Relaxed surfaces of TiGe2 (Cmcm)

Miller indices refer to the conventional cell with roughly a = 3.7 Å, b = 14.3 Å, c = 3.7 Å. A slab's termination, or an adsorbate's site, needn't be the most stable one. Unless it was free, the lattice is the bulk crystal's, which may come from another functional.

A (131) slab (20 Ge and 10 Ti atoms), relaxed in r2SCAN:
30
Lattice="5.1836 0 0 -1.3143 8.1632 0 0 0 24.1298" pbc="T T F"
Ge 0.606 1.619 7.221
Ge -0.656 4.74 7.312
Ge 1.957 4.743 7.304
Ge 0.697 7.722 7.433
Ti 3.29 7.215 7.6
Ti 3.222 2.182 7.778
Ge 3.233 0.371 9.63
Ge 1.941 3.503 9.691
Ge 4.554 3.489 9.69
Ti 0.657 5.945 9.687
Ti 0.685 0.992 9.927
Ge 3.25 6.373 9.963
Ti 3.241 4.67 11.928
Ge -0.652 7.409 11.93
Ge 1.956 2.218 12.058
Ge 4.542 2.242 12.072
Ge 0.652 5.215 12.2
Ti 1.943 7.953 12.202
Ti 0.63 3.469 14.203
Ge 1.933 6.251 14.167
Ge 1.944 0.971 14.44
Ge 4.557 0.957 14.439
Ti -0.657 6.679 14.443
Ge 3.265 4.09 14.5
Ti 3.276 2.278 16.352
Ti 1.894 5.408 16.53
Ge -0.697 4.902 16.697
Ge 0.656 7.884 16.817
Ge 3.227 7.881 16.826
Ge 0.709 2.842 16.909

A (021) slab (20 Ge and 10 Ti atoms), relaxed in r2SCAN:
30
Lattice="3.6566 0 0 -1.8283 8.0637 0 0 0 30.2192" pbc="T T F"
Ge 0 5.574 7.436
Ge 1.828 1.11 7.533
Ti 1.828 3.848 8.539
Ti 1.828 7.212 8.763
Ge 0 1.913 9.121
Ge 0 5.313 9.857
Ge 0 7.758 10.554
Ge 1.828 2.764 10.969
Ti 1.828 5.462 11.76
Ti 0 0.945 12.001
Ge 0 3.597 12.623
Ge 0 6.917 13.021
Ge 1.828 1.221 13.9
Ge 1.828 4.447 14.296
Ti 1.828 7.134 14.974
Ti 0 2.604 15.245
Ge 0 5.29 15.923
Ge 1.828 0.453 16.32
Ge 1.828 2.821 17.199
Ge 1.828 6.141 17.596
Ti 0 0.729 18.218
Ti 0 4.276 18.459
Ge 0 6.974 19.25
Ge 1.828 1.979 19.665
Ge 1.828 4.425 20.363
Ge 1.828 7.825 21.098
Ti 0 2.526 21.456
Ti 0 5.89 21.681
Ge 1.828 0.564 22.686
Ge 1.828 4.164 22.783

A (010) slab (8 Ge and 4 Ti atoms), relaxed in r2SCAN with the first 4 atoms held:
12
Lattice="3.6566 0 0 0 3.674 0 0 0 26.9975" pbc="T T F"
Ge 0 0.919 12.469
Ge 1.828 2.756 12.46
Ti 1.828 0.919 14.528
Ge 0 2.756 15.174
Ge 1.828 2.756 7.567
Ti 0 0.919 7.713
Ge 1.828 0.919 9.658
Ti 0 2.756 10.411
Ge 0 0.919 17.035
Ti 1.828 2.756 17.405
Ge 1.828 0.919 19.489
Ge 0 2.756 19.904

A (041) slab (20 Ge and 10 Ti atoms), relaxed in r2SCAN:
30
Lattice="3.6566 0 0 -1.8283 10.2722 0 0 0 27.5122" pbc="T T F"
Ge 0 3.344 7.561
Ge 1.828 7.828 7.977
Ti 1.828 5.177 8.44
Ge 0 9.466 8.893
Ti 1.828 2.036 9.15
Ge 0 6.476 9.733
Ge 0 3.827 9.974
Ge 0 0.429 10.432
Ti 1.828 8.036 10.824
Ti 1.828 4.597 11.672
Ge 1.828 1.78 11.813
Ge 0 6.392 12.383
Ge 0 8.959 12.473
Ge 0 3.123 13.13
Ti 0 0.388 13.378
Ti 1.828 7.256 14.134
Ge 1.828 4.521 14.383
Ge 0 8.958 15.04
Ge 1.828 1.253 15.129
Ge 0 5.864 15.699
Ti 0 3.047 15.841
Ti 1.828 9.881 16.688
Ge 1.828 7.215 17.081
Ge 1.828 3.817 17.539
Ge 1.828 1.168 17.779
Ti 0 5.608 18.362
Ge 0 8.45 18.62
Ti 0 2.467 19.072
Ge 1.828 10.088 19.535
Ge 1.828 4.301 19.951

A (111) slab (40 Ge and 20 Ti atoms), relaxed in r2SCAN:
60
Lattice="5.1836 0 0 2.5795 14.5882 0 0 0 27.4542" pbc="T T F"
Ge 1.896 4.009 7.409
Ge 4.499 4.156 7.414
Ge 0.563 1.149 8.069
Ge 1.888 8.434 8.092
Ti 3.205 1.832 8.429
Ti 4.499 8.908 8.495
Ge 3.259 6.403 8.744
Ge 4.569 13.844 8.845
Ti 5.851 5.931 9.102
Ti 7.146 13.384 9.188
Ge 3.229 10.994 9.601
Ge 5.837 10.996 9.551
Ge 1.928 3.631 9.949
Ge 4.531 3.61 9.932
Ge 3.205 0.654 10.746
Ge 4.464 7.911 10.754
Ti 1.916 8.615 10.837
Ti 0.657 1.338 10.864
Ti 4.559 12.779 11.526
Ti 3.252 5.449 11.551
Ge 5.857 6.052 11.692
Ge 7.154 13.35 11.708
Ge 3.247 10.489 12.281
Ge 5.834 10.493 12.284
Ge 1.947 3.156 12.546
Ge 4.538 3.167 12.546
Ge 0.661 0.323 13.299
Ge 1.955 7.608 13.264
Ti 3.259 0.916 13.382
Ti 4.554 8.197 13.361
Ti 5.838 5.009 14.093
Ti 7.133 12.291 14.072
Ge 3.253 5.599 14.19
Ge 4.547 12.883 14.155
Ge 5.854 10.04 14.908
Ge 3.261 10.051 14.908
Ge 1.961 2.718 15.173
Ge 4.558 2.714 15.17
Ge 5.817 14.445 15.746
Ge 4.535 7.155 15.762
Ti 0.649 0.428 15.929
Ti 1.956 7.757 15.903
Ti 3.292 4.592 16.617
Ti 4.551 11.869 16.59
Ge 5.927 5.296 16.7
Ge 7.187 12.552 16.708
Ge 3.28 9.576 17.505
Ge 5.861 9.597 17.522
Ge 1.979 2.213 17.853
Ge 4.555 2.211 17.903
Ti 5.825 14.411 18.266
Ti 4.54 7.276 18.352
Ge 3.219 13.951 18.609
Ge 1.949 6.803 18.711
Ti 5.893 4.299 18.959
Ti 7.187 11.375 19.025
Ge 3.32 4.773 19.362
Ge 4.645 12.057 19.385
Ge 5.893 9.051 20.04
Ge 3.312 9.198 20.045
